Relaxed structures from a DFT study of these cases:
- MoCl5 adsorbed on a full inhibitor layer of acetic acid (bound by AcOH → C2H3O2* + ½ H2; 7.2 per nm²) on bare Pt(111)
- the reaction MoCl5 → MoCl4* + Cl* at a full inhibitor layer of acetic acid (bound by AcOH → C2H3O2* + ½ H2; 7.2 per nm²) on bare Pt(111)
- the reaction [C2H3O2]* + MoCl5 → Cl* + [C2H3O2]MoCl4* at a full inhibitor layer of acetic acid (bound by AcOH → C2H3O2* + ½ H2; 7.2 per nm²) on bare Pt(111)
- MoCl5 adsorbed on a full inhibitor layer of acetic acid (bound by AcOH → C2H3O2* + ½ H2; 7.2 per nm²), less one molecule per cell, on bare Pt(111)
- the reaction [C2H3O2]* + MoCl5 → Cl* + [C2H3O2]MoCl4* at a full inhibitor layer of acetic acid (bound by AcOH → C2H3O2* + ½ H2; 7.2 per nm²), less one molecule per cell, on bare Pt(111)
- the reaction MoCl5 → MoCl4* + Cl* at a full inhibitor layer of acetic acid (bound by AcOH → C2H3O2* + ½ H2; 7.2 per nm²), less one molecule per cell, on bare Pt(111)

They can include metastable forms and reference structures, such as a clean host or a free molecule. Learned potentials proposed many of the starting structures, and made any amorphous part.

A slab (C22Cl5H33MoO22Pt100, net moment 1.1 μB), relaxed in r2SCAN+rVV10 with the first 50 atoms held:
183
Lattice="13.878 0 0 -6.939 12.0187 0 0 0 30" pbc="T T F"
Pt 0 1.602 6
Pt 2.776 1.602 6
Pt 5.551 1.602 6
Pt 8.327 1.602 6
Pt 11.102 1.602 6
Pt -1.388 4.006 6
Pt 1.388 4.006 6
Pt 4.163 4.006 6
Pt 6.939 4.006 6
Pt 9.715 4.006 6
Pt -2.776 6.41 6
Pt 0 6.41 6
Pt 2.776 6.41 6
Pt 5.551 6.41 6
Pt 8.327 6.41 6
Pt -4.163 8.814 6
Pt -1.388 8.814 6
Pt 1.388 8.814 6
Pt 4.163 8.814 6
Pt 6.939 8.814 6
Pt -5.551 11.217 6
Pt -2.776 11.217 6
Pt 0 11.217 6
Pt 2.776 11.217 6
Pt 5.551 11.217 6
Pt 1.388 0.801 8.266
Pt 4.163 0.801 8.266
Pt 6.939 0.801 8.266
Pt 9.715 0.801 8.266
Pt 12.49 0.801 8.266
Pt 0 3.205 8.266
Pt 2.776 3.205 8.266
Pt 5.551 3.205 8.266
Pt 8.327 3.205 8.266
Pt 11.102 3.205 8.266
Pt -1.388 5.609 8.266
Pt 1.388 5.609 8.266
Pt 4.163 5.609 8.266
Pt 6.939 5.609 8.266
Pt 9.715 5.609 8.266
Pt -2.776 8.012 8.266
Pt 0 8.012 8.266
Pt 2.776 8.012 8.266
Pt 5.551 8.012 8.266
Pt 8.327 8.012 8.266
Pt -4.163 10.416 8.266
Pt -1.388 10.416 8.266
Pt 1.388 10.416 8.266
Pt 4.163 10.416 8.266
Pt 6.939 10.416 8.266
Pt 0.019 0.034 10.475
Pt 2.791 0.012 10.519
Pt 5.563 0.001 10.527
Pt 11.138 0 10.538
Pt 1.425 2.437 10.534
Pt 4.17 2.444 10.514
Pt 6.932 2.381 10.545
Pt 12.466 2.418 10.496
Pt -0.006 4.806 10.539
Pt 5.559 4.803 10.512
Pt 8.312 4.816 10.527
Pt 1.351 7.206 10.501
Pt 4.155 7.23 10.531
Pt 6.915 7.202 10.507
Pt 9.706 7.177 10.505
Pt -5.561 9.631 10.478
Pt -2.767 9.622 10.464
Pt 2.781 9.606 10.498
Pt 5.573 9.627 10.529
Pt 1.431 11.993 10.523
Pt 9.688 2.391 10.552
Pt 2.752 4.838 10.574
Pt 11.069 4.792 10.56
Pt -1.425 7.205 10.554
Pt 0.008 9.602 10.557
Pt 0.008 1.682 12.746
Pt -4.172 8.797 12.672
Pt 8.297 1.536 12.828
Pt 5.49 1.607 12.802
Pt 11.161 1.648 12.809
Pt 2.749 1.661 12.795
Pt -1.42 4.007 12.818
Pt 6.917 3.982 12.783
Pt 9.657 3.966 12.834
Pt 4.113 4.07 12.797
Pt -0.076 6.423 12.808
Pt 5.513 6.417 12.796
Pt 8.292 6.424 12.805
Pt 2.717 6.452 12.778
Pt -1.453 8.813 12.801
Pt 1.383 8.838 12.786
Pt 6.98 8.825 12.765
Pt 4.226 8.867 12.773
Pt -2.796 11.195 12.776
Pt 0.001 11.205 12.779
Pt 2.843 11.215 12.802
Pt -5.518 11.26 12.752
Pt 5.653 11.297 12.794
Pt 1.297 4.036 12.941
Pt -2.832 6.344 12.878
O 10.821 1.507 14.811
O 2.998 1.554 14.829
O 7.086 3.958 14.846
O 4.231 4.27 14.847
O 2.732 6.741 14.809
O 1.634 8.727 14.832
O 7.122 8.692 14.834
O 4.358 9.115 14.824
O -5.602 11.267 14.8
O 0.097 11.292 14.824
O 8.103 1.266 14.931
O 5.261 1.636 14.873
O 9.349 3.934 14.898
O 5.381 6.222 14.882
O -3.103 6.431 14.933
O 8.127 6.668 14.911
O -1.686 9.011 14.859
O -2.779 10.99 14.855
O 3.12 11.008 14.899
O 6.026 11.444 14.9
Cl -0.174 6.573 15.063
C 7.543 0.26 15.435
C 4.113 1.628 15.409
Cl 1.192 3.772 15.392
C 8.207 3.958 15.429
C 4.781 5.251 15.422
C 2.182 7.727 15.38
C 7.588 7.679 15.428
C -2.255 9.987 15.414
C 3.832 10.106 15.412
C 7.178 11.368 15.414
C 11.403 1.702 15.893
O -2.052 4.693 15.9
C -2.708 5.78 15.936
O 12.583 2.183 15.991
H 9.955 0.495 16.801
C 7.428 0.153 16.929
C 4.038 1.731 16.9
C 8.15 3.984 16.928
C 4.691 5.226 16.919
C 2.253 7.706 16.869
C 7.486 7.744 16.927
C -2.358 9.917 16.911
C 4.106 10.192 16.887
C 7.285 11.393 16.908
C 10.611 1.303 17.094
H 3.394 2.574 17.148
Mo -0.635 3.739 17.121
H -3.928 7.048 17.12
H 4.714 11.072 17.064
H 6.373 0.071 17.185
H 7.513 4.808 17.242
H 3.643 5.118 17.201
C -3.049 6.426 17.244
H 1.849 6.757 17.209
H 3.293 7.762 17.18
H 6.465 8.016 17.192
H -3.235 9.316 17.16
H 4.649 9.314 17.221
H 0.976 11.249 17.25
H -5.552 11.499 17.203
H 13.656 0.211 17.31
H 3.545 0.844 17.297
H 5.025 1.852 17.34
H 7.679 3.063 17.273
H 5.227 4.351 17.287
H 1.675 8.52 17.3
H 8.147 8.53 17.297
H -1.48 9.422 17.322
H 6.879 10.464 17.307
H -2.488 10.907 17.339
H 7.871 1.002 17.439
H 10.01 2.157 17.399
H 9.14 4.085 17.366
H 5.111 6.128 17.356
H 7.759 6.801 17.391
H -2.201 7.059 17.513
H 3.182 10.297 17.452
H 11.247 1.046 17.937
H -3.169 5.693 18.038
Cl 0.031 5.701 18.159
Cl 0.841 2.421 18.342
Cl 11.686 3.533 18.902

A slab (C22Cl5H33MoO22Pt100, net moment 1.9 μB), relaxed in r2SCAN+rVV10 with the first 50 atoms held:
183
Lattice="13.878 0 0 -6.939 12.0187 0 0 0 30" pbc="T T F"
Pt 0 1.602 6
Pt 2.776 1.602 6
Pt 5.551 1.602 6
Pt 8.327 1.602 6
Pt 11.102 1.602 6
Pt -1.388 4.006 6
Pt 1.388 4.006 6
Pt 4.163 4.006 6
Pt 6.939 4.006 6
Pt 9.715 4.006 6
Pt -2.776 6.41 6
Pt 0 6.41 6
Pt 2.776 6.41 6
Pt 5.551 6.41 6
Pt 8.327 6.41 6
Pt -4.163 8.814 6
Pt -1.388 8.814 6
Pt 1.388 8.814 6
Pt 4.163 8.814 6
Pt 6.939 8.814 6
Pt -5.551 11.217 6
Pt -2.776 11.217 6
Pt 0 11.217 6
Pt 2.776 11.217 6
Pt 5.551 11.217 6
Pt 1.388 0.801 8.266
Pt 4.163 0.801 8.266
Pt 6.939 0.801 8.266
Pt 9.715 0.801 8.266
Pt 12.49 0.801 8.266
Pt 0 3.205 8.266
Pt 2.776 3.205 8.266
Pt 5.551 3.205 8.266
Pt 8.327 3.205 8.266
Pt 11.102 3.205 8.266
Pt -1.388 5.609 8.266
Pt 1.388 5.609 8.266
Pt 4.163 5.609 8.266
Pt 6.939 5.609 8.266
Pt 9.715 5.609 8.266
Pt -2.776 8.012 8.266
Pt 0 8.012 8.266
Pt 2.776 8.012 8.266
Pt 5.551 8.012 8.266
Pt 8.327 8.012 8.266
Pt -4.163 10.416 8.266
Pt -1.388 10.416 8.266
Pt 1.388 10.416 8.266
Pt 4.163 10.416 8.266
Pt 6.939 10.416 8.266
Pt 0.006 0.003 10.448
Pt 5.56 0.003 10.547
Pt 11.085 0.015 10.485
Pt -1.363 2.395 10.503
Pt 1.414 2.401 10.515
Pt 4.165 2.446 10.515
Pt -0.05 4.811 10.53
Pt 2.769 4.837 10.535
Pt 5.568 4.804 10.531
Pt 8.32 4.821 10.532
Pt -1.416 7.236 10.525
Pt 1.333 7.189 10.521
Pt 6.914 7.191 10.522
Pt 9.72 7.18 10.516
Pt -2.766 9.629 10.47
Pt 2.755 9.589 10.508
Pt 5.544 9.573 10.506
Pt 8.304 9.633 10.484
Pt -4.137 12.017 10.535
Pt 1.403 11.995 10.526
Pt 6.924 2.391 10.554
Pt 9.688 2.399 10.551
Pt 11.082 4.779 10.57
Pt 4.13 7.214 10.569
Pt 0.006 9.614 10.58
Pt -4.199 8.825 12.681
Pt 5.535 11.197 12.659
Pt -0.006 1.58 12.765
Pt 5.491 1.628 12.813
Pt 8.268 1.565 12.816
Pt 11.07 1.577 12.776
Pt 2.765 1.663 12.788
Pt -1.448 3.928 12.835
Pt 1.319 4 12.766
Pt 6.906 4.023 12.817
Pt 9.641 3.999 12.825
Pt 4.098 4.086 12.822
Pt -2.844 6.41 12.827
Pt -0.129 6.355 12.823
Pt 2.631 6.421 12.829
Pt 5.478 6.416 12.826
Pt 8.29 6.455 12.819
Pt -1.461 8.831 12.819
Pt 1.302 8.805 12.828
Pt 4.12 8.799 12.812
Pt 6.9 8.802 12.791
Pt -5.597 11.181 12.766
Pt -2.844 11.204 12.803
Pt -0.03 11.221 12.83
Pt 2.78 11.186 12.788
Cl 0.343 0.181 14.786
O 2.989 1.631 14.83
O 11.229 1.661 14.825
O 8.232 1.318 14.882
O 5.255 1.59 14.872
O -1.515 3.625 14.906
O 7.165 4.011 14.89
O 9.431 4.01 14.885
O 4.219 4.299 14.894
O -0.369 6.324 14.892
O 5.363 6.259 14.891
O -2.637 6.357 14.889
O 2.494 6.623 14.895
O 8.283 6.776 14.897
O 1.406 8.612 14.884
O 7.167 8.749 14.85
O -1.658 9.018 14.899
O 4.272 9.124 14.863
O -2.851 10.941 14.866
O 3.129 11.077 14.867
O 0.16 11.372 14.895
C 7.717 0.31 15.442
C 4.107 1.568 15.411
C 11.795 2.621 15.425
C 8.298 4.022 15.446
C 7.781 7.809 15.431
C -2.31 9.954 15.444
C 3.85 10.189 15.402
C 4.778 5.286 15.452
C -1.504 6.323 15.45
C 1.934 7.611 15.451
Cl 1.304 3.774 16.802
C 4.293 10.439 16.815
H 5.078 11.201 16.768
C 7.848 0.25 16.935
C 4.054 1.471 16.899
C 11.818 2.513 16.915
C 8.294 4.062 16.945
C 4.746 5.295 16.95
C -1.491 6.292 16.948
C 1.922 7.606 16.946
C 7.926 7.952 16.917
C -2.473 9.889 16.934
H 8.784 0.714 17.239
H 3.118 1.006 17.204
H 12.721 1.964 17.2
H -2.737 8.872 17.222
H 8.117 8.994 17.18
H 4.904 0.905 17.275
H 10.947 1.958 17.26
H 4.099 2.482 17.308
H 7.686 3.24 17.325
H 9.305 3.998 17.337
H 5.354 4.467 17.317
H 7.833 4.998 17.263
H 3.723 5.143 17.295
H -0.813 5.508 17.286
H -2.495 6.134 17.338
H 5.136 6.233 17.338
H 1.57 6.641 17.311
H -1.098 7.242 17.313
H 8.719 7.304 17.284
H 2.945 7.731 17.307
H 1.299 8.412 17.328
H 4.708 9.537 17.256
H -3.244 10.58 17.27
H 0.861 11.235 17.273
H 7.024 0.808 17.385
H -2.019 3.497 17.374
H 6.981 7.659 17.382
H -1.515 10.132 17.401
H 3.473 10.828 17.415
O -5.432 11.17 18.026
O 0.83 1.256 18.205
C 0.849 0.002 18.602
Mo 1.235 3.099 18.969
H 12.855 0.103 19.649
Cl 1.874 5.251 19.692
C 6.914 11.702 19.788
H 6.862 10.627 19.945
Cl -0.746 3.229 20.045
Cl 2.944 2.136 20.107
H 0.394 0.159 20.678

A slab (C22Cl5H33MoO22Pt100, net moment 1.7 μB), relaxed in r2SCAN+rVV10 with the first 50 atoms held:
183
Lattice="13.878 0 0 -6.939 12.0187 0 0 0 30" pbc="T T F"
Pt 0 1.602 6
Pt 2.776 1.602 6
Pt 5.551 1.602 6
Pt 8.327 1.602 6
Pt 11.102 1.602 6
Pt -1.388 4.006 6
Pt 1.388 4.006 6
Pt 4.163 4.006 6
Pt 6.939 4.006 6
Pt 9.715 4.006 6
Pt -2.776 6.41 6
Pt 0 6.41 6
Pt 2.776 6.41 6
Pt 5.551 6.41 6
Pt 8.327 6.41 6
Pt -4.163 8.814 6
Pt -1.388 8.814 6
Pt 1.388 8.814 6
Pt 4.163 8.814 6
Pt 6.939 8.814 6
Pt -5.551 11.217 6
Pt -2.776 11.217 6
Pt 0 11.217 6
Pt 2.776 11.217 6
Pt 5.551 11.217 6
Pt 1.388 0.801 8.266
Pt 4.163 0.801 8.266
Pt 6.939 0.801 8.266
Pt 9.715 0.801 8.266
Pt 12.49 0.801 8.266
Pt 0 3.205 8.266
Pt 2.776 3.205 8.266
Pt 5.551 3.205 8.266
Pt 8.327 3.205 8.266
Pt 11.102 3.205 8.266
Pt -1.388 5.609 8.266
Pt 1.388 5.609 8.266
Pt 4.163 5.609 8.266
Pt 6.939 5.609 8.266
Pt 9.715 5.609 8.266
Pt -2.776 8.012 8.266
Pt 0 8.012 8.266
Pt 2.776 8.012 8.266
Pt 5.551 8.012 8.266
Pt 8.327 8.012 8.266
Pt -4.163 10.416 8.266
Pt -1.388 10.416 8.266
Pt 1.388 10.416 8.266
Pt 4.163 10.416 8.266
Pt 6.939 10.416 8.266
Pt 0.006 0.002 10.45
Pt 5.558 0.004 10.547
Pt 11.085 0.016 10.488
Pt -1.366 2.395 10.5
Pt 1.415 2.394 10.516
Pt 4.162 2.443 10.516
Pt -0.052 4.81 10.528
Pt 2.766 4.836 10.528
Pt 5.567 4.803 10.528
Pt 8.319 4.819 10.527
Pt -1.419 7.238 10.519
Pt 1.332 7.189 10.52
Pt 6.912 7.192 10.52
Pt 9.716 7.184 10.513
Pt -2.769 9.631 10.474
Pt 2.756 9.59 10.508
Pt 5.544 9.573 10.509
Pt 8.302 9.634 10.489
Pt 1.402 11.996 10.524
Pt 6.924 2.39 10.551
Pt 9.688 2.397 10.554
Pt 11.08 4.78 10.568
Pt 4.128 7.215 10.57
Pt 0.007 9.616 10.575
Pt -4.136 12.013 10.55
Pt -4.204 8.826 12.69
Pt 5.53 11.199 12.664
Pt -0.01 1.581 12.765
Pt 5.484 1.614 12.808
Pt 8.267 1.563 12.819
Pt 11.073 1.575 12.785
Pt 2.756 1.651 12.806
Pt -1.449 3.925 12.833
Pt 1.318 3.994 12.759
Pt 6.9 4.017 12.814
Pt 9.636 3.991 12.821
Pt 4.096 4.08 12.806
Pt -2.85 6.407 12.815
Pt -0.135 6.351 12.817
Pt 2.627 6.419 12.824
Pt 5.475 6.415 12.824
Pt 8.286 6.45 12.806
Pt -1.468 8.829 12.805
Pt 1.298 8.803 12.83
Pt 4.117 8.797 12.815
Pt 6.896 8.803 12.797
Pt -5.609 11.184 12.782
Pt -2.863 11.202 12.825
Pt -0.033 11.22 12.822
Pt 2.778 11.187 12.784
Cl 0.334 0.129 14.835
O 11.231 1.676 14.838
O 8.227 1.315 14.889
O 5.271 1.646 14.864
O 3.001 1.671 14.859
O -1.52 3.643 14.902
O 7.16 4.014 14.89
O 9.427 4.015 14.878
O 4.198 4.304 14.87
O -0.387 6.328 14.882
O 5.348 6.258 14.892
O -2.655 6.373 14.87
O 2.476 6.603 14.89
O 8.268 6.74 14.887
O 1.398 8.597 14.894
O 7.165 8.722 14.87
O -1.593 9.022 14.884
O 4.257 9.126 14.87
O -2.784 10.948 14.91
O 3.106 11.075 14.862
O 0.154 11.371 14.885
C 7.707 0.307 15.441
C 4.131 1.692 15.421
C 11.78 2.65 15.433
C 8.296 4.035 15.442
C 4.745 5.29 15.442
C -1.524 6.334 15.436
C 7.759 7.76 15.431
C 3.81 10.181 15.408
C 1.911 7.584 15.453
C -2.176 9.985 15.455
C 4.171 10.406 16.849
C 7.817 0.23 16.936
C 4.108 1.777 16.91
C 11.763 2.58 16.924
C 8.303 4.078 16.941
C 4.66 5.294 16.936
C -1.522 6.298 16.931
C 7.871 7.841 16.928
H 4.697 11.36 16.918
C 1.879 7.549 16.951
C -2.169 9.952 16.957
H 3.451 2.595 17.205
H 3.636 5.072 17.238
H 7.907 8.882 17.243
H 4.805 9.601 17.212
H 8.744 0.698 17.264
H 3.667 0.866 17.313
H 5.107 1.918 17.314
H 12.624 1.996 17.254
H 10.853 2.082 17.257
H 7.929 3.125 17.32
H 9.308 4.25 17.317
H 5.297 4.499 17.328
H 7.631 4.864 17.282
H -0.834 5.524 17.271
H -2.525 6.121 17.313
H 4.978 6.252 17.341
H 1.544 6.565 17.283
H -1.154 7.255 17.302
H 8.747 7.295 17.272
H 2.893 7.7 17.326
H 1.23 8.333 17.336
H -2.943 9.258 17.294
H -1.207 9.584 17.31
H 0.837 11.21 17.256
H 6.974 0.763 17.379
H -2.023 3.568 17.367
Cl 1.157 3.823 17.385
H 6.98 7.382 17.363
H -2.371 10.938 17.366
H -5.605 11.567 17.405
H 3.267 10.477 17.455
C -5.758 11.524 18.489
H 7.178 11.014 18.685
H -4.925 10.988 18.942
C 1.129 0.897 19.003
O 0.035 1.53 19.127
O 2.178 1.54 19.309
Mo 1.056 3.306 19.738
Cl -0.886 4.471 19.954
Cl 2.951 4.51 20.078
Cl 0.955 2.593 21.95

A slab (C22H33O22Pt100), relaxed in r2SCAN+rVV10 with the first 50 atoms held:
177
Lattice="13.878 0 0 -6.939 12.0187 0 0 0 25" pbc="T T F"
Pt 0 1.602 6
Pt 2.776 1.602 6
Pt 5.551 1.602 6
Pt 8.327 1.602 6
Pt 11.102 1.602 6
Pt -1.388 4.006 6
Pt 1.388 4.006 6
Pt 4.163 4.006 6
Pt 6.939 4.006 6
Pt 9.715 4.006 6
Pt -2.776 6.41 6
Pt 0 6.41 6
Pt 2.776 6.41 6
Pt 5.551 6.41 6
Pt 8.327 6.41 6
Pt -4.163 8.814 6
Pt -1.388 8.814 6
Pt 1.388 8.814 6
Pt 4.163 8.814 6
Pt 6.939 8.814 6
Pt -5.551 11.217 6
Pt -2.776 11.217 6
Pt 0 11.217 6
Pt 2.776 11.217 6
Pt 5.551 11.217 6
Pt 1.388 0.801 8.266
Pt 4.163 0.801 8.266
Pt 6.939 0.801 8.266
Pt 9.715 0.801 8.266
Pt 12.49 0.801 8.266
Pt 0 3.205 8.266
Pt 2.776 3.205 8.266
Pt 5.551 3.205 8.266
Pt 8.327 3.205 8.266
Pt 11.102 3.205 8.266
Pt -1.388 5.609 8.266
Pt 1.388 5.609 8.266
Pt 4.163 5.609 8.266
Pt 6.939 5.609 8.266
Pt 9.715 5.609 8.266
Pt -2.776 8.012 8.266
Pt 0 8.012 8.266
Pt 2.776 8.012 8.266
Pt 5.551 8.012 8.266
Pt 8.327 8.012 8.266
Pt -4.163 10.416 8.266
Pt -1.388 10.416 8.266
Pt 1.388 10.416 8.266
Pt 4.163 10.416 8.266
Pt 6.939 10.416 8.266
Pt 0.012 0.002 10.445
Pt 2.816 0.008 10.53
Pt 11.093 0.017 10.499
Pt 1.428 2.401 10.493
Pt 4.173 2.45 10.531
Pt 12.485 2.405 10.474
Pt -0.049 4.808 10.522
Pt 2.774 4.842 10.529
Pt 5.572 4.808 10.531
Pt 8.323 4.819 10.533
Pt -1.413 7.241 10.519
Pt 1.336 7.194 10.518
Pt 6.913 7.192 10.528
Pt 9.724 7.18 10.518
Pt -2.766 9.636 10.47
Pt 2.764 9.599 10.514
Pt 5.552 9.584 10.519
Pt 8.304 9.613 10.463
Pt 1.408 11.999 10.53
Pt 5.567 0.011 10.554
Pt 6.924 2.39 10.567
Pt 9.685 2.395 10.566
Pt 11.082 4.782 10.577
Pt 4.134 7.225 10.57
Pt 0.011 9.621 10.573
Pt 0.019 1.586 12.719
Pt -4.196 8.855 12.68
Pt -5.578 11.235 12.747
Pt 5.599 11.243 12.705
Pt 2.734 1.643 12.808
Pt 5.476 1.628 12.847
Pt 8.293 1.57 12.827
Pt 11.123 1.57 12.797
Pt -1.422 3.922 12.835
Pt 1.327 3.991 12.752
Pt 6.919 4.024 12.814
Pt 9.666 3.998 12.829
Pt 4.104 4.076 12.814
Pt -2.837 6.42 12.818
Pt -0.112 6.359 12.81
Pt 2.655 6.428 12.817
Pt 5.496 6.434 12.821
Pt 8.299 6.475 12.817
Pt -1.447 8.839 12.803
Pt 1.331 8.821 12.82
Pt 4.159 8.836 12.824
Pt 6.925 8.85 12.796
Pt -2.84 11.213 12.812
Pt -0.017 11.239 12.823
Pt 2.821 11.203 12.8
O 8.224 1.326 14.896
O 5.19 1.621 14.925
O 2.921 1.655 14.86
O 11.293 1.656 14.854
O -1.439 3.611 14.926
O 7.181 4.019 14.888
O 9.449 4.005 14.887
O 4.214 4.314 14.885
O -0.362 6.318 14.887
O 5.379 6.262 14.888
O -2.63 6.358 14.875
O 2.495 6.617 14.892
O 8.293 6.78 14.897
O 1.411 8.608 14.886
O 7.175 8.752 14.858
O -1.605 9.017 14.873
O 4.263 9.136 14.882
O -2.795 10.942 14.886
O 3.106 11.082 14.88
O 0.158 11.378 14.884
H -5.601 11.316 15.037
H 6.496 11.352 15.324
C 7.698 0.319 15.445
H 0.494 0.85 15.367
C 8.315 4.02 15.443
C 4.794 5.288 15.442
C -1.5 6.314 15.437
C 1.927 7.599 15.444
C 7.785 7.807 15.436
C -2.215 9.968 15.443
C 3.793 10.177 15.434
C 4.039 1.643 15.453
C 11.875 2.607 15.456
C -6.423 11.799 15.599
C 7.777 0.252 16.941
C 3.94 1.657 16.946
C 11.917 2.481 16.944
C 8.308 4.047 16.943
C 4.789 5.271 16.942
C -1.504 6.269 16.936
C 1.889 7.572 16.945
C 7.931 7.959 16.92
C -2.261 9.908 16.94
C 4.11 10.364 16.886
H 4.842 11.174 16.997
H 8.37 8.94 17.136
C -6.184 11.623 17.127
H 12.633 1.689 17.213
H 3.382 2.546 17.243
H -2.828 9.021 17.231
H 3.358 0.787 17.265
H 8.636 0.815 17.299
H 10.938 2.157 17.301
H 7.703 3.218 17.313
H 9.319 3.982 17.335
H 5.385 4.421 17.278
H 7.843 4.978 17.27
H 3.768 5.128 17.294
H -0.794 5.518 17.276
H -2.504 6.051 17.306
H 5.205 6.193 17.34
H 1.522 6.602 17.276
H -1.181 7.241 17.31
H 8.539 7.159 17.335
H 2.904 7.701 17.323
H 1.254 8.37 17.326
H 4.55 9.46 17.301
H -1.243 9.805 17.319
H 0.9 11.231 17.257
H 6.862 0.681 17.356
H 4.924 1.665 17.409
H -1.671 3.417 17.412
H 6.937 7.955 17.373
H 3.213 10.646 17.436
H -2.766 10.775 17.353
O -5.107 11.108 17.484
O 13.687 0.02 17.832
